Relaxed surfaces of Zr2TeC (R3m)

Miller indices refer to the conventional cell with roughly a = 3.6 Å, c = 19.1 Å. A slab's termination, or an adsorbate's site, needn't be the most stable one. Unless it was free, the lattice is the bulk crystal's, which may come from another functional.

A (01-15) slab (6 C, 6 Te and 12 Zr atoms), relaxed in r2SCAN with the first 8 atoms held:
24
Lattice="3.5473 0 0 1.7736 8.4178 0 0 0 27.7019" pbc="T T F"
Zr 1.774 4.673 12.377
C 3.547 3.163 12.51
Zr 1.774 1.539 12.555
Te 3.547 7.022 12.887
Zr 3.547 2.805 14.815
C 1.774 1.295 14.948
Zr 1.774 8.088 14.993
Te 1.774 5.154 15.325
Te 1.774 2.386 7.559
C 3.547 6.836 7.649
Zr 1.774 8.301 7.686
Zr 1.774 5.309 7.85
Zr 3.547 6.547 10.023
Zr 3.547 3.403 10.067
C 1.774 4.961 10.107
Te 3.547 0.506 10.415
Zr 1.774 0.943 17.298
Zr 3.547 6.203 17.378
C 1.774 7.883 17.372
Te 3.547 3.264 17.785
Zr 1.774 7.589 19.61
Zr 1.774 4.535 19.702
C 3.547 5.983 19.739
Te 1.774 1.34 20.442

A (0001) slab (4 C, 4 Te and 8 Zr atoms), relaxed in r2SCAN with the first 6 atoms held:
16
Lattice="3.5473 0 0 0 6.1441 0 0 0 28.3633" pbc="T T F"
Zr 1.774 1.024 12.007
Zr 0 4.096 12.007
Te 0 2.048 14.182
Te 1.774 5.12 14.182
Zr 1.774 1.024 16.309
Zr 0 4.096 16.309
Te 0 6.079 7.521
Zr 0 1.967 9.675
Zr 1.774 5.158 9.662
C 1.774 3.042 10.732
C 0 0.006 10.917
C 0 2.033 17.597
C 1.774 5.141 17.606
Zr 1.774 3.032 18.643
Zr 0 0.059 18.727
Te 1.774 1.123 20.861

A (11-26) slab (7 C, 7 Te and 14 Zr atoms), relaxed in r2SCAN with the first 10 atoms held:
28
Lattice="6.1441 0 0 2.048 7.5649 0 0 0 25.5153" pbc="T T F"
C 4.096 3.243 11.225
Te 3.072 6.982 11.202
Zr 2.048 4.23 11.749
Zr 3.072 1.296 12.2
C 1.024 2.411 12.792
Te 6.144 6.151 12.769
Zr 5.12 3.398 13.316
Zr 6.144 0.465 13.766
Te 3.072 5.319 14.335
C 4.096 1.58 14.358
Te 1.019 1.25 7.577
Zr 6.02 3.845 7.772
C 4.058 4.673 8.348
Zr 2.252 5.856 8.656
Zr 3.037 2.905 9.144
Te 4.109 0.242 9.389
C 7.174 4.124 9.674
Zr 5.108 5.096 10.295
Zr 6.131 2.113 10.577
Zr 2.001 2.594 14.912
Zr 5.133 7.187 15.223
C 1.005 0.748 15.956
Te 6.103 4.431 16.024
Zr 5.051 1.85 16.359
Zr 1.874 6.502 16.785
C 4.109 0.061 17.204
Zr 2.272 0.835 17.848
Te 3.036 3.532 17.894

A (1 2 -3 11) slab (11 C, 11 Te and 22 Zr atoms), relaxed in r2SCAN with the first 16 atoms held:
44
Lattice="8.6026 0 0 3.6568 8.6435 0 0 0 25.4184" pbc="T T F"
C 3.827 1.293 10.79
Te 7.603 0.423 10.927
Zr 5.67 2.696 11.064
Zr 2.603 3.266 11.417
C 4.558 4.623 11.769
Te 8.334 3.753 11.906
Zr 6.401 6.027 12.043
Zr 3.334 6.596 12.396
C 5.29 7.953 12.748
Te 9.065 7.083 12.885
Zr 3.476 0.713 13.022
Zr 9.011 1.283 13.375
C 2.364 2.639 13.727
Te 6.14 1.77 13.864
Zr 4.207 4.043 14.001
Zr 9.743 4.613 14.355
Te 4.274 7.491 7.546
Zr 7.106 7.378 7.76
C 5.11 0.175 8.085
Zr 6.966 1.303 8.312
Te 1.126 2.456 8.317
Zr 3.979 1.929 8.647
C 5.939 3.232 8.832
Zr 7.789 4.578 9.175
Zr 4.834 5.269 9.471
Te 10.579 5.667 9.765
C 6.785 6.604 9.842
Zr 8.646 7.992 10.194
Zr 5.54 8.582 10.355
C 3.14 5.962 14.664
Te 6.84 5.132 14.896
Zr 4.989 7.426 15.002
Zr 10.473 7.892 15.225
C 8.77 0.675 15.725
Zr 2.111 2.113 15.918
Te 7.551 8.502 15.916
Zr 7.713 2.689 16.216
C 9.55 4.037 16.609
Zr 2.945 5.311 16.823
Te 4.694 3.081 17.083
Zr 8.55 6.001 17.099
C 10.408 7.136 17.361
Zr 11.945 8.5 17.783
Te 5.357 6.611 18.18

A (1 1 -2 15) slab (10 C, 10 Te and 20 Zr atoms), relaxed in r2SCAN with the first 14 atoms held:
40
Lattice="6.1441 0 0 -1.024 11.1036 0 0 0 25.4984" pbc="T T F"
Zr 2.048 0.937 10.761
Te 5.12 7.928 11.197
Zr 1.024 3.786 11.595
C 0 1.697 11.769
Zr 4.096 10.625 11.828
Te 2.048 6.511 12.264
Zr 4.096 2.37 12.662
C 3.072 0.28 12.836
Zr 1.024 9.208 12.896
Te 5.12 5.095 13.331
Zr 1.024 0.953 13.729
C 5.12 9.968 13.904
Zr 4.096 7.791 13.963
Te 2.048 3.678 14.399
Te 3.913 2.488 6.832
Zr 4.984 5.024 7.75
C -0.321 6.967 7.792
Zr 4.158 7.877 8.545
Zr 2.142 3.731 8.739
C 3.118 5.856 8.679
Te -0.97 10.994 8.81
Zr 1.029 6.589 9.406
C 0.021 4.435 9.59
Zr 5.07 2.357 9.691
Te 2.027 9.45 9.995
C 3.062 3.013 10.68
Zr 4.104 5.129 10.677
Zr 3.018 10.699 14.785
Zr 1.013 6.407 14.929
C 2.039 8.608 14.949
Te 5.111 2.211 15.697
C 5.074 7.137 15.919
Zr -0.01 9.239 15.863
Zr 4.104 5.02 16.029
Te 2.074 0.637 16.775
Zr 3.056 7.801 16.878
Zr 1.11 3.788 17.016
C 2.096 5.749 17.024
Zr 0.043 6.588 17.755
Te 4.924 9.023 18.756
